Relaxed structures from a DFT study of C2H4 adsorbed on Co/Si-terminated CoSi2(110)

They can include metastable forms and reference structures, such as a clean host or a free molecule. Learned potentials proposed many of the starting structures, and made any amorphous part.

A slab (C2Co30H4Si60), relaxed in rev-vdW-DF2 with the first 54 atoms held:
96
Lattice="11.3475 0 0 -3.7825 10.6985 0 0 0 22.5" pbc="T T F"
Co 0 0 6
Si 6.935 0.446 6
Si 9.456 1.337 6
Co 5.043 1.783 6
Si 0.63 2.229 6
Si 3.152 3.12 6
Co -1.261 3.566 6
Si 5.674 4.012 6
Si 8.195 4.904 6
Co 3.783 5.349 6
Si -0.63 5.795 6
Si 1.891 6.687 6
Co -2.522 7.132 6
Si 4.413 7.578 6
Si 6.935 8.47 6
Co 2.522 8.915 6
Si -1.891 9.361 6
Si 0.63 10.253 6
Si 1.261 0.446 7.891
Co 8.195 0.892 7.891
Si 3.783 1.337 7.891
Si 6.304 2.229 7.891
Co 1.891 2.675 7.891
Si 8.826 3.12 7.891
Si 0 4.012 7.891
Co 6.935 4.458 7.891
Si 2.522 4.904 7.891
Si 5.043 5.795 7.891
Co 0.63 6.241 7.891
Si 7.565 6.687 7.891
Si -1.261 7.578 7.891
Co 5.674 8.024 7.891
Si 1.261 8.47 7.891
Si 3.782 9.361 7.891
Co -0.63 9.807 7.891
Si 6.304 10.253 7.891
Co 0 0 9.783
Si 6.935 0.446 9.783
Si 9.456 1.337 9.783
Co 5.043 1.783 9.783
Si 0.63 2.229 9.783
Si 3.152 3.12 9.783
Co -1.261 3.566 9.783
Si 5.674 4.012 9.783
Si 8.195 4.904 9.783
Co 3.783 5.349 9.783
Si -0.63 5.795 9.783
Si 1.891 6.687 9.783
Co -2.522 7.132 9.783
Si 4.413 7.578 9.783
Si 6.935 8.47 9.783
Co 2.522 8.915 9.783
Si -1.891 9.361 9.783
Si 0.63 10.253 9.783
Co 8.157 0.853 11.596
Si 3.772 1.333 11.65
Co 1.939 2.698 11.614
Co 0.583 6.217 11.614
Si -1.25 7.583 11.649
Co 5.712 8.062 11.596
Si 1.26 0.49 11.686
Si 6.297 2.231 11.708
Si 8.811 3.067 11.71
Si 0.015 3.979 11.679
Si 2.507 4.936 11.679
Si 5.058 5.848 11.71
Si 7.572 6.685 11.707
Si 1.261 8.426 11.686
Si 3.778 9.315 11.702
Co -0.63 9.807 11.684
Si 6.309 10.299 11.702
Co 6.934 4.458 11.774
Si 6.899 0.326 13.535
Co 4.977 1.697 13.478
Co -1.133 3.308 13.525
Co 3.655 5.607 13.524
Co -2.455 7.219 13.477
Si 6.97 8.589 13.535
Si -1.999 9.486 13.549
Co -0.055 0.245 13.571
Si 9.193 1.239 13.62
Si 3.167 3.251 13.59
Si 5.496 4.059 13.572
Si 8.372 4.857 13.572
Si -0.646 5.664 13.59
Si 4.676 7.677 13.62
Co 2.576 8.67 13.57
Si 0.738 10.127 13.55
Si 0.929 2.328 13.657
Si 1.593 6.588 13.658
C 6.289 4.048 15.324
C 7.579 4.869 15.324
H 6.505 2.989 15.552
H 7.363 5.929 15.551
H 5.553 4.402 16.064
H 8.315 4.516 16.064

A slab (C2Co30H4Si60), relaxed in rev-vdW-DF2 with the first 54 atoms held:
96
Lattice="11.3475 0 0 -3.7825 10.6985 0 0 0 22.5" pbc="T T F"
Co 0 0 6
Si 6.935 0.446 6
Si 9.456 1.337 6
Co 5.043 1.783 6
Si 0.63 2.229 6
Si 3.152 3.12 6
Co -1.261 3.566 6
Si 5.674 4.012 6
Si 8.195 4.904 6
Co 3.783 5.349 6
Si -0.63 5.795 6
Si 1.891 6.687 6
Co -2.522 7.132 6
Si 4.413 7.578 6
Si 6.935 8.47 6
Co 2.522 8.915 6
Si -1.891 9.361 6
Si 0.63 10.253 6
Si 1.261 0.446 7.891
Co 8.195 0.892 7.891
Si 3.783 1.337 7.891
Si 6.304 2.229 7.891
Co 1.891 2.675 7.891
Si 8.826 3.12 7.891
Si 0 4.012 7.891
Co 6.935 4.458 7.891
Si 2.522 4.904 7.891
Si 5.043 5.795 7.891
Co 0.63 6.241 7.891
Si 7.565 6.687 7.891
Si -1.261 7.578 7.891
Co 5.674 8.024 7.891
Si 1.261 8.47 7.891
Si 3.782 9.361 7.891
Co -0.63 9.807 7.891
Si 6.304 10.253 7.891
Co 0 0 9.783
Si 6.935 0.446 9.783
Si 9.456 1.337 9.783
Co 5.043 1.783 9.783
Si 0.63 2.229 9.783
Si 3.152 3.12 9.783
Co -1.261 3.566 9.783
Si 5.674 4.012 9.783
Si 8.195 4.904 9.783
Co 3.783 5.349 9.783
Si -0.63 5.795 9.783
Si 1.891 6.687 9.783
Co -2.522 7.132 9.783
Si 4.413 7.578 9.783
Si 6.935 8.47 9.783
Co 2.522 8.915 9.783
Si -1.891 9.361 9.783
Si 0.63 10.253 9.783
Co 1.906 2.68 11.629
Co 0.604 6.252 11.609
Co 5.692 8.021 11.622
Co -0.625 9.778 11.612
Si 1.272 0.441 11.676
Co 8.179 0.882 11.687
Si 3.785 1.313 11.69
Si 6.29 2.241 11.69
Si 8.828 3.112 11.665
Si 0.002 4.014 11.676
Co 6.936 4.483 11.693
Si 2.511 4.928 11.695
Si 5.018 5.814 11.706
Si 7.603 6.721 11.749
Si 1.276 8.46 11.71
Si 3.781 9.329 11.699
Si 6.32 10.251 11.685
Si -1.309 7.563 11.77
Si 6.845 0.393 13.489
Si 9.538 1.357 13.484
Co 5.018 1.771 13.55
Si 0.651 2.229 13.525
Si 3.126 3.143 13.541
Co -1.252 3.574 13.531
Si 5.588 3.999 13.51
Si 8.276 4.938 13.478
Si 6.873 8.498 13.543
Co -3.745 10.685 13.543
Co 3.747 5.401 13.572
Si -0.55 5.787 13.564
Si 1.777 6.642 13.587
Si 4.49 7.616 13.579
Co 2.53 8.857 13.576
Si -1.823 9.381 13.557
Si 0.58 10.209 13.588
Co -2.525 7.151 13.78
C 8.336 6.49 15.743
C -2.185 7.631 15.8
H 7.265 6.579 15.936
H 8.767 5.518 16.002
H -1.13 7.528 16.059
H -2.63 8.593 16.066

A slab (C2Co30H4Si60), relaxed in rev-vdW-DF2 with the first 54 atoms held:
96
Lattice="11.3475 0 0 -3.7825 10.6985 0 0 0 22.5" pbc="T T F"
Co 0 0 6
Si 6.935 0.446 6
Si 9.456 1.337 6
Co 5.043 1.783 6
Si 0.63 2.229 6
Si 3.152 3.12 6
Co -1.261 3.566 6
Si 5.674 4.012 6
Si 8.195 4.904 6
Co 3.783 5.349 6
Si -0.63 5.795 6
Si 1.891 6.687 6
Co -2.522 7.132 6
Si 4.413 7.578 6
Si 6.935 8.47 6
Co 2.522 8.915 6
Si -1.891 9.361 6
Si 0.63 10.253 6
Si 1.261 0.446 7.891
Co 8.195 0.892 7.891
Si 3.783 1.337 7.891
Si 6.304 2.229 7.891
Co 1.891 2.675 7.891
Si 8.826 3.12 7.891
Si 0 4.012 7.891
Co 6.935 4.458 7.891
Si 2.522 4.904 7.891
Si 5.043 5.795 7.891
Co 0.63 6.241 7.891
Si 7.565 6.687 7.891
Si -1.261 7.578 7.891
Co 5.674 8.024 7.891
Si 1.261 8.47 7.891
Si 3.782 9.361 7.891
Co -0.63 9.807 7.891
Si 6.304 10.253 7.891
Co 0 0 9.783
Si 6.935 0.446 9.783
Si 9.456 1.337 9.783
Co 5.043 1.783 9.783
Si 0.63 2.229 9.783
Si 3.152 3.12 9.783
Co -1.261 3.566 9.783
Si 5.674 4.012 9.783
Si 8.195 4.904 9.783
Co 3.783 5.349 9.783
Si -0.63 5.795 9.783
Si 1.891 6.687 9.783
Co -2.522 7.132 9.783
Si 4.413 7.578 9.783
Si 6.935 8.47 9.783
Co 2.522 8.915 9.783
Si -1.891 9.361 9.783
Si 0.63 10.253 9.783
Co 1.886 2.705 11.613
Co 6.917 4.46 11.619
Co 0.657 6.231 11.609
Co -0.646 9.802 11.627
Si 1.259 0.471 11.689
Co 8.213 0.901 11.687
Si 3.771 1.343 11.676
Si 6.288 2.23 11.686
Si 8.828 3.153 11.699
Si -0.015 4.023 11.709
Si 5.008 5.76 11.746
Si 7.591 6.666 11.706
Si -1.25 7.554 11.696
Co 5.674 7.999 11.697
Si 1.258 8.468 11.675
Si 3.781 9.371 11.665
Si 6.318 10.242 11.691
Si 2.571 4.92 11.77
Co 0.027 0.014 13.549
Si 6.852 0.426 13.483
Si 9.548 1.393 13.489
Co 5.005 1.794 13.544
Si 5.737 3.981 13.541
Si 4.325 7.543 13.474
Si 7.029 8.486 13.506
Co 2.512 8.91 13.529
Si -1.861 9.338 13.544
Si 0.605 10.252 13.527
Si 0.681 2.276 13.589
Si 3.084 3.102 13.56
Co -1.269 3.628 13.576
Si 8.114 4.863 13.58
Si -0.512 5.841 13.588
Si 1.812 6.695 13.567
Co -2.484 7.077 13.573
Co 3.79 5.33 13.778
C 4.307 6.018 15.725
C 3.483 4.875 15.804
H 5.381 5.931 15.906
H 3.877 6.989 15.986
H 3.934 3.916 16.072
H 2.433 4.981 16.083

A slab (C2Co30H4Si60), relaxed in rev-vdW-DF2 with the first 54 atoms held:
96
Lattice="11.3475 0 0 -3.7825 10.6985 0 0 0 22.5" pbc="T T F"
Co 0 0 6
Si 6.935 0.446 6
Si 9.456 1.337 6
Co 5.043 1.783 6
Si 0.63 2.229 6
Si 3.152 3.12 6
Co -1.261 3.566 6
Si 5.674 4.012 6
Si 8.195 4.904 6
Co 3.783 5.349 6
Si -0.63 5.795 6
Si 1.891 6.687 6
Co -2.522 7.132 6
Si 4.413 7.578 6
Si 6.935 8.47 6
Co 2.522 8.915 6
Si -1.891 9.361 6
Si 0.63 10.253 6
Si 1.261 0.446 7.891
Co 8.195 0.892 7.891
Si 3.783 1.337 7.891
Si 6.304 2.229 7.891
Co 1.891 2.675 7.891
Si 8.826 3.12 7.891
Si 0 4.012 7.891
Co 6.935 4.458 7.891
Si 2.522 4.904 7.891
Si 5.043 5.795 7.891
Co 0.63 6.241 7.891
Si 7.565 6.687 7.891
Si -1.261 7.578 7.891
Co 5.674 8.024 7.891
Si 1.261 8.47 7.891
Si 3.782 9.361 7.891
Co -0.63 9.807 7.891
Si 6.304 10.253 7.891
Co 0 0 9.783
Si 6.935 0.446 9.783
Si 9.456 1.337 9.783
Co 5.043 1.783 9.783
Si 0.63 2.229 9.783
Si 3.152 3.12 9.783
Co -1.261 3.566 9.783
Si 5.674 4.012 9.783
Si 8.195 4.904 9.783
Co 3.783 5.349 9.783
Si -0.63 5.795 9.783
Si 1.891 6.687 9.783
Co -2.522 7.132 9.783
Si 4.413 7.578 9.783
Si 6.935 8.47 9.783
Co 2.522 8.915 9.783
Si -1.891 9.361 9.783
Si 0.63 10.253 9.783
Co 8.193 0.879 11.615
Co 6.929 4.46 11.615
Co 5.656 8.019 11.611
Si 1.235 0.436 11.706
Si 3.8 1.342 11.682
Si 6.298 2.222 11.697
Co 1.888 2.667 11.656
Si 8.819 3.112 11.691
Si -0.016 3.991 11.692
Si 2.549 4.862 11.672
Si 5.02 5.779 11.728
Co 0.663 6.248 11.748
Si 7.553 6.693 11.682
Si -1.28 7.586 11.687
Si 1.258 8.512 11.674
Si 3.751 9.358 11.729
Co -0.635 9.811 11.657
Si 6.305 10.242 11.69
Si -0.764 5.745 13.437
Si 2.036 6.733 13.412
Si 6.972 0.442 13.543
Si 0.611 2.219 13.533
Si 3.173 3.073 13.523
Si 5.699 4.033 13.533
Si 4.496 7.606 13.538
Si -1.912 9.357 13.531
Si 0.623 10.294 13.521
Si 9.385 1.287 13.558
Co 5.048 1.782 13.562
Co 10.053 3.533 13.567
Si 8.124 4.878 13.566
Co 8.786 7.133 13.553
Si 6.861 8.454 13.568
Co 7.537 10.686 13.57
Co 3.751 5.312 13.655
Co 2.476 8.915 13.655
C 2.319 6.008 15.241
C 1.803 7.473 15.245
H 1.564 5.277 15.546
H 0.756 7.567 15.55
H 3.268 5.874 15.788
H 2.458 8.171 15.792
